Relaxed point defects in Sr4Ti3O10 (I4/mmm)

Each is one defect in a periodic cell, named by the atoms that it adds and removes. Nearby atoms may have rearranged, and its site needn't be the most stable one. Unless it was free, the lattice is the bulk crystal's, which may come from another functional.

One interstitial Sc atom (O50ScSr20Ti15, net moment 2.3 μB), relaxed in r2SCAN with the lattice free:
86
Lattice="7.8779 3.9147 0 3.9404 -7.8323 0 -5.9063 -17.6205 -14.1487" pbc="T T T"
O -3.922 -21.53 -14.14
Ti -1.941 -21.527 -14.137
O 3.945 -21.54 -14.092
O -1.964 -19.581 -14.076
O 1.981 -19.595 -14.147
Ti -1.988 -17.636 -14.137
O -0.007 -17.632 -14.14
Ti 1.974 -17.624 -14.125
O 1.968 -15.653 -14.147
Sr 3.964 -19.546 -12.274
Sr -3.935 -15.665 -12.256
Sr -0.015 -15.702 -12.274
Sr -0.002 -19.567 -12.221
O 6.014 -17.681 -12.188
O -2.065 -17.567 -12.188
O 1.974 -17.624 -12.198
Sr 3.951 -15.681 -12.221
O -2.047 -13.758 -12.176
O 2.055 -13.658 -12.176
O -0.008 -17.653 -10.314
Ti 1.974 -17.624 -10.259
O 3.957 -17.595 -10.314
O 5.913 -15.667 -10.294
Ti -1.933 -13.712 -10.33
O 0.004 -13.708 -10.345
Ti 1.941 -13.703 -10.33
O -1.989 -15.657 -10.164
O 1.963 -15.648 -10.232
Ti 5.869 -13.73 -10.204
O -1.954 -11.768 -10.232
O 1.997 -11.759 -10.164
Ti 2.018 -9.77 -10.204
O 3.894 -13.727 -10.069
O 3.992 -9.774 -10.069
Sr 0.01 -15.862 -8.615
Sr -0.001 -11.553 -8.615
Sr 3.943 -11.75 -8.45
Sr 3.957 -15.716 -8.444
Sr 3.929 -7.785 -8.444
O -1.966 -9.792 -8.277
O 5.971 -13.77 -8.247
O 1.915 -9.731 -8.247
O 1.565 -13.71 -7.937
O 6.321 -9.79 -7.937
Sc 0.004 -13.708 -6.695
O 7.887 -11.788 -6.087
O -0.001 -11.713 -6.087
O 3.943 -11.75 -5.93
O 0.052 -7.823 -5.919
O 3.894 -7.846 -5.919
Sr 1.906 -9.822 -5.731
Sr 5.912 -5.877 -5.745
Sr 2.041 -5.846 -5.731
Sr 2.454 -13.714 -5.565
Sr 5.432 -9.786 -5.565
O 7.882 -9.793 -4.424
O 1.975 -11.832 -3.923
Ti 0.056 -7.881 -3.915
O 5.894 -7.865 -3.939
Ti 7.867 -7.878 -3.945
O 1.973 -7.834 -3.914
Ti 3.89 -7.787 -3.915
O 7.888 -5.929 -3.946
O 3.936 -5.825 -3.946
Ti 3.957 -3.876 -3.945
O 5.93 -3.889 -3.939
O 1.971 -3.836 -3.923
Ti 3.943 -11.75 -3.826
O 3.822 -9.791 -3.84
O 0.124 -5.878 -3.84
O 3.908 -7.797 -1.971
Sr 5.912 -5.877 -1.958
O 7.916 -3.957 -1.971
O 3.944 -3.745 -2.045
O 3.94 -0.177 -2.045
Sr 1.976 -5.854 -1.934
Sr 9.848 -5.9 -1.934
O 0.003 -3.918 -1.938
Sr 1.938 -1.954 -1.882
Sr 5.946 -1.967 -1.882
O 3.938 -5.851 -0.069
O 7.886 -5.903 -0.069
O 5.917 -3.924 -0.067
O 1.966 0.003 -0.067
Ti 3.937 -7.827 -0.047
Ti 7.887 -3.927 -0.047
